Relaxed structures: Pbcn FeAl3Si2(001) on F-43m CuI(100)

1 cell of FeAl3Si2(001) on 2 of CuI(100), with [010] along [001]; the film is strained by −0.4% and −0.5% in the plane and +0.4% along its normal. The learned potential PET-MAD placed the film on the substrate, for up to three pairs of terminations. DFT then relaxed up to 6 Å on each side of the interface, with the rest of the substrate held and the rest of the film rigid, and the same atoms of each slab alone.

The interface (18 Al, 14 Cu, 6 Fe, 14 I and 12 Si atoms), relaxed in r2SCAN+rVV10:
64
Lattice="4.2321 4.2321 0 -4.2321 4.2321 0 0 0 48" pbc="T T F"
I -0.122 2.044 6.708
I 0.113 6.284 6.72
Cu 2.108 2.865 7.518
Cu 0.019 4.155 8.203
Cu -0.026 8.394 8.21
I -2.119 4.219 9.808
I 2.112 4.225 9.865
Cu -2.116 2.116 11.333
Cu 2.116 2.116 11.333
I 0 2.116 12.829
I 0 6.348 12.829
Cu 0 0 14.325
Cu 0 4.232 14.325
I -2.116 4.232 15.822
I 2.116 4.232 15.822
Cu -2.116 2.116 17.318
Cu 2.116 2.116 17.318
I 0 2.116 18.814
I 0 6.348 18.814
Cu 0 0 20.31
Cu 0 4.232 20.31
I -2.112 4.23 21.799
I 2.118 4.228 21.804
Cu -2.105 2.106 23.299
Cu 2.079 2.101 23.297
I -0.007 2.184 24.765
I 0.004 6.536 24.773
Cu 0.02 2.184 27.271
Al 0.332 5.727 27.254
Al 2.147 2.916 28.483
Al -3.325 4.237 28.483
Si -0.79 4.081 28.653
Si 2.308 5.506 28.707
Fe 0.047 6.3 29.537
Fe 0.043 2.071 29.635
Si 3.555 4.146 30.471
Si -2.083 5.555 30.466
Al -2.121 2.967 30.638
Al 0.933 4.16 30.589
Al -0.02 2.025 31.936
Al -0.02 6.215 31.913
Al 3.254 4.09 33.207
Al -2.168 5.267 33.204
Si -2.172 2.692 33.371
Si 0.678 4.08 33.371
Fe -0.072 1.952 34.272
Fe -0.071 6.184 34.272
Si 2.063 2.687 35.175
Si -3.553 4.081 35.175
Al -0.98 4.093 35.338
Al 2.063 5.265 35.336
Al -0.022 1.996 36.633
Al -0.039 6.239 36.607
Al 2.13 2.999 37.916
Al -3.23 4.124 37.882
Si -0.667 4.18 38.108
Si 2.131 5.58 38.087
Fe 0.063 6.324 38.899
Fe 0.074 2.074 38.964
Si 3.521 4.255 39.778
Si -2.116 5.523 39.817
Al -2.008 2.926 40.079
Al 0.921 4.156 40.096
Al -0.207 6.438 41.315

The slab of F-43m CuI(100) alone (14 Cu and 14 I atoms), relaxed in r2SCAN+rVV10:
28
Lattice="4.2321 4.2321 0 -4.2321 4.2321 0 0 0 32" pbc="T T F"
I -0.122 2.044 6.886
I 0.113 6.284 6.899
Cu 2.108 2.865 7.696
Cu 0.019 4.155 8.381
Cu -0.026 8.394 8.388
I -2.119 4.219 9.987
I 2.112 4.225 10.043
Cu -2.116 2.116 11.511
Cu 2.116 2.116 11.511
I 0 2.116 13.007
I 0 6.348 13.007
Cu 0 0 14.503
Cu 0 4.232 14.503
I -2.116 4.232 16
I 2.116 4.232 16
Cu -2.116 2.116 17.496
Cu 2.116 2.116 17.496
I 0 2.116 18.992
I 0 6.348 18.992
Cu 0 0 20.488
Cu 0 4.232 20.488
I -2.11 4.229 21.953
I 2.128 4.232 22.011
Cu -2.053 2.11 23.63
Cu -2.051 6.335 23.62
Cu -0.795 4.231 24.294
I 0.066 2.014 25.11
I 0.062 6.451 25.114

The strained slab of Pbcn FeAl3Si2(001) alone (18 Al, 6 Fe and 12 Si atoms), relaxed in r2SCAN+rVV10:
36
Lattice="4.2321 4.2321 0 -4.2321 4.2321 0 0 0 28" pbc="T T F"
Al 0.198 6.001 6.922
Al 2.117 2.92 8.21
Al -3.337 4.245 8.205
Si -0.771 4.135 8.465
Si 2.244 5.478 8.482
Fe 0.04 2.076 9.309
Fe 0.052 6.303 9.342
Si 3.56 4.14 10.19
Si -2.08 5.566 10.177
Al -2.12 2.961 10.371
Al 0.947 4.145 10.358
Al -0.017 1.996 11.644
Al -0.014 6.199 11.656
Al 3.256 4.077 12.934
Al -2.167 5.254 12.931
Si -2.17 2.679 13.098
Si 0.68 4.067 13.098
Fe -0.07 1.94 13.999
Fe -0.069 6.171 13.999
Si 2.064 2.675 14.902
Si -3.551 4.069 14.902
Al -0.978 4.08 15.065
Al 2.065 5.252 15.063
Al -0.037 6.226 16.334
Al -0.02 1.983 16.36
Al 2.132 2.986 17.643
Al -3.228 4.111 17.609
Si -0.665 4.167 17.835
Si 2.132 5.567 17.814
Fe 0.065 6.311 18.626
Fe 0.075 2.061 18.691
Si 3.523 4.242 19.505
Si -2.114 5.511 19.544
Al -2.006 2.914 19.806
Al 0.922 4.143 19.823
Al -0.205 6.425 21.042

The interface (18 Al, 14 Cu, 6 Fe, 14 I and 12 Si atoms), relaxed in r2SCAN+rVV10:
64
Lattice="4.2321 4.2321 0 -4.2321 4.2321 0 0 0 48" pbc="T T F"
I -0.016 2.108 6.608
Cu -0.004 0.801 8.711
Cu -0.004 3.424 8.706
I -2.119 4.234 9.928
I 2.111 4.23 9.928
Cu -2.106 6.347 11.434
Cu 2.11 6.347 11.43
I 0 2.116 12.934
I 0 6.348 12.934
Cu 0 0 14.43
Cu 0 4.232 14.43
I -2.116 4.232 15.926
I 2.116 4.232 15.926
Cu -2.116 2.116 17.422
Cu 2.116 2.116 17.422
I 0 2.116 18.919
I 0 6.348 18.919
Cu 0 0 20.415
Cu 0 4.232 20.415
I -2.116 4.232 21.911
I 2.116 4.232 21.911
Cu -2.118 6.341 23.423
Cu 2.038 6.367 23.378
I -0.034 2.219 24.863
I -0.005 6.242 24.89
Cu 3.586 4.186 26.221
Cu 1.248 3.704 26.747
I -2.377 4.446 27.235
Al 2.826 4.209 28.491
Al -0.26 3.438 28.631
Al -2.815 4.692 29.901
Al 0.165 5.964 29.96
Si -1.466 1.806 30.163
Si 1.464 2.936 30.377
Fe 3.51 3.863 30.952
Fe -0.693 3.842 31.056
Si -2.851 3.129 31.892
Si -1.425 5.896 31.964
Al 0.176 1.643 32.129
Al 1.367 4.802 32.115
Al -0.762 3.744 33.394
Al 3.442 3.747 33.37
Al -1.734 5.862 34.667
Al 1.308 7.039 34.664
Si -0.078 1.62 34.831
Si 1.304 4.465 34.831
Fe -0.827 3.725 35.732
Fe 3.404 3.725 35.732
Si -2.926 4.46 36.635
Si -0.077 5.854 36.635
Al 1.307 2.805 36.796
Al 2.496 5.866 36.798
Al -0.787 3.767 38.079
Al 3.443 3.762 38.076
Al -2.886 4.78 39.322
Al 0.227 5.901 39.324
Si -1.437 1.695 39.517
Si 1.37 3.112 39.517
Fe 3.552 3.832 40.403
Fe -0.72 3.875 40.407
Si -2.812 3.061 41.187
Si -1.494 5.978 41.186
Al 0.165 1.746 41.458
Al 1.428 4.718 41.454

The slab of F-43m CuI(100) alone (14 Cu and 14 I atoms), relaxed in r2SCAN+rVV10:
28
Lattice="4.2321 4.2321 0 -4.2321 4.2321 0 0 0 35.84" pbc="T T F"
I -0.016 2.108 7.105
Cu -0.004 0.801 9.208
Cu -0.004 3.424 9.203
I -2.119 4.234 10.425
I 2.111 4.23 10.425
Cu -2.106 6.347 11.931
Cu 2.11 6.347 11.927
I 0 2.116 13.431
I 0 6.348 13.431
Cu 0 0 14.927
Cu 0 4.232 14.927
I -2.116 4.232 16.423
I 2.116 4.232 16.423
Cu -2.116 2.116 17.92
Cu 2.116 2.116 17.92
I 0 2.116 19.416
I 0 6.348 19.416
Cu 0 0 20.912
Cu 0 4.232 20.912
I -2.116 4.232 22.408
I 2.116 4.232 22.408
Cu 2.119 2.123 23.909
Cu 2.119 6.341 23.911
I 0.002 2.114 25.414
I 0.001 6.346 25.414
Cu -3.425 4.227 26.629
Cu -0.811 4.227 26.625
I -2.115 4.239 28.723

The strained slab of Pbcn FeAl3Si2(001) alone (18 Al, 6 Fe and 12 Si atoms), relaxed in r2SCAN+rVV10:
36
Lattice="4.2321 4.2321 0 -4.2321 4.2321 0 0 0 25.92" pbc="T T F"
Al -0.384 3.523 6.523
Al 3.255 4.109 6.523
Al -2.738 4.687 7.791
Al 0.187 5.994 7.79
Si -1.509 1.775 8.126
Si 1.509 2.989 8.13
Fe -0.645 3.812 8.993
Fe 3.546 3.854 8.993
Si -2.826 3.136 9.835
Si -1.361 5.905 9.836
Al 0.253 1.659 10.022
Al 1.392 4.753 10.024
Al -0.732 3.741 11.317
Al 3.475 3.77 11.316
Al -1.704 5.841 12.601
Al 1.338 7.018 12.597
Si -0.048 1.599 12.764
Si 1.334 4.444 12.764
Fe -0.797 3.704 13.665
Fe 3.434 3.704 13.665
Si -2.895 4.439 14.568
Si -0.047 5.833 14.568
Al 1.337 2.784 14.729
Al 2.526 5.845 14.732
Al -0.757 3.745 16.012
Al 3.473 3.741 16.009
Al -2.856 4.759 17.256
Al 0.257 5.88 17.257
Si 1.4 3.091 17.45
Si -1.407 1.674 17.45
Fe 3.582 3.811 18.336
Fe -0.69 3.854 18.34
Si -2.781 3.04 19.12
Si -1.464 5.957 19.119
Al 0.195 1.725 19.391
Al 1.458 4.697 19.387

The interface (18 Al, 14 Cu, 6 Fe, 14 I and 12 Si atoms), relaxed in r2SCAN+rVV10:
64
Lattice="4.2321 4.2321 0 -4.2321 4.2321 0 0 0 48" pbc="T T F"
I -0.122 2.044 7.037
I 0.113 6.284 7.049
Cu 2.108 2.865 7.847
Cu 0.019 4.155 8.532
Cu -0.026 8.394 8.538
I -2.119 4.219 10.137
I 2.112 4.225 10.194
Cu -2.116 2.116 11.662
Cu 2.116 2.116 11.662
I 0 2.116 13.158
I 0 6.348 13.158
Cu 0 0 14.654
Cu 0 4.232 14.654
I -2.116 4.232 16.15
I 2.116 4.232 16.15
Cu -2.116 2.116 17.647
Cu 2.116 2.116 17.647
I 0 2.116 19.143
I 0 6.348 19.143
Cu 0 0 20.639
Cu 0 4.232 20.639
I -2.122 4.243 22.136
I 2.118 4.247 22.12
Cu -2.116 2.125 23.636
Cu 2.086 2.147 23.619
I -0.012 2.084 25.096
I -0.013 6.279 25.119
Cu -0.292 4.043 26.812
Al 0.386 6.598 28.006
Al -2.546 5.25 28.069
Si -1.271 2.34 28.359
Si 1.739 3.636 28.358
Fe -0.411 4.434 29.179
Fe 3.784 4.465 29.168
Si -1.138 6.521 30.028
Si -2.585 3.704 30.055
Al 0.488 2.28 30.189
Al 1.618 5.368 30.208
Al -0.502 4.362 31.497
Al 3.72 4.385 31.482
Al -2.647 3.428 32.753
Al -1.443 6.467 32.752
Si 0.2 2.227 32.935
Si 1.582 5.071 32.935
Fe -0.549 4.331 33.836
Fe 3.682 4.331 33.835
Si -2.647 5.066 34.738
Si 0.201 6.46 34.739
Al -1.458 2.24 34.902
Al 1.585 3.412 34.9
Al -0.523 4.388 36.182
Al 3.736 4.356 36.18
Al -2.613 5.421 37.441
Al 0.534 6.501 37.444
Si -1.107 2.301 37.651
Si 1.653 3.771 37.654
Fe -0.425 4.492 38.514
Fe 3.843 4.456 38.515
Si -2.491 3.654 39.295
Si -1.227 6.62 39.307
Al 0.43 2.38 39.702
Al 1.735 5.31 39.7
Al -0.782 4.727 40.963
Al -0.129 8.325 40.97

The strained slab of Pbcn FeAl3Si2(001) alone (18 Al, 6 Fe and 12 Si atoms), relaxed in r2SCAN+rVV10:
36
Lattice="4.2321 4.2321 0 -4.2321 4.2321 0 0 0 25.92" pbc="T T F"
Al -2.528 5.274 6.513
Al 0.396 6.582 6.513
Si -1.242 2.355 6.8
Si 1.71 3.637 6.801
Fe -0.41 4.423 7.593
Fe 3.777 4.468 7.593
Si -2.588 3.716 8.47
Si -1.161 6.522 8.471
Al 0.483 2.273 8.636
Al 1.627 5.361 8.637
Al -0.506 4.361 9.908
Al 3.717 4.372 9.908
Al -2.65 3.423 11.169
Al -1.449 6.46 11.173
Si 0.194 2.22 11.354
Si 1.576 5.064 11.354
Fe -0.555 4.324 12.255
Fe 3.676 4.324 12.254
Si -2.654 5.059 13.157
Si 0.195 6.454 13.158
Al -1.464 2.233 13.321
Al 1.579 3.405 13.318
Al 3.73 4.349 14.599
Al -0.529 4.381 14.601
Al -2.619 5.414 15.86
Al 0.528 6.494 15.863
Si -1.113 2.295 16.07
Si 1.646 3.764 16.073
Fe 3.837 4.449 16.934
Fe -0.431 4.485 16.933
Si -2.497 3.647 17.714
Si -1.233 6.613 17.726
Al 0.424 2.373 18.12
Al 1.729 5.303 18.118
Al -0.788 4.72 19.382
Al -0.135 8.318 19.389
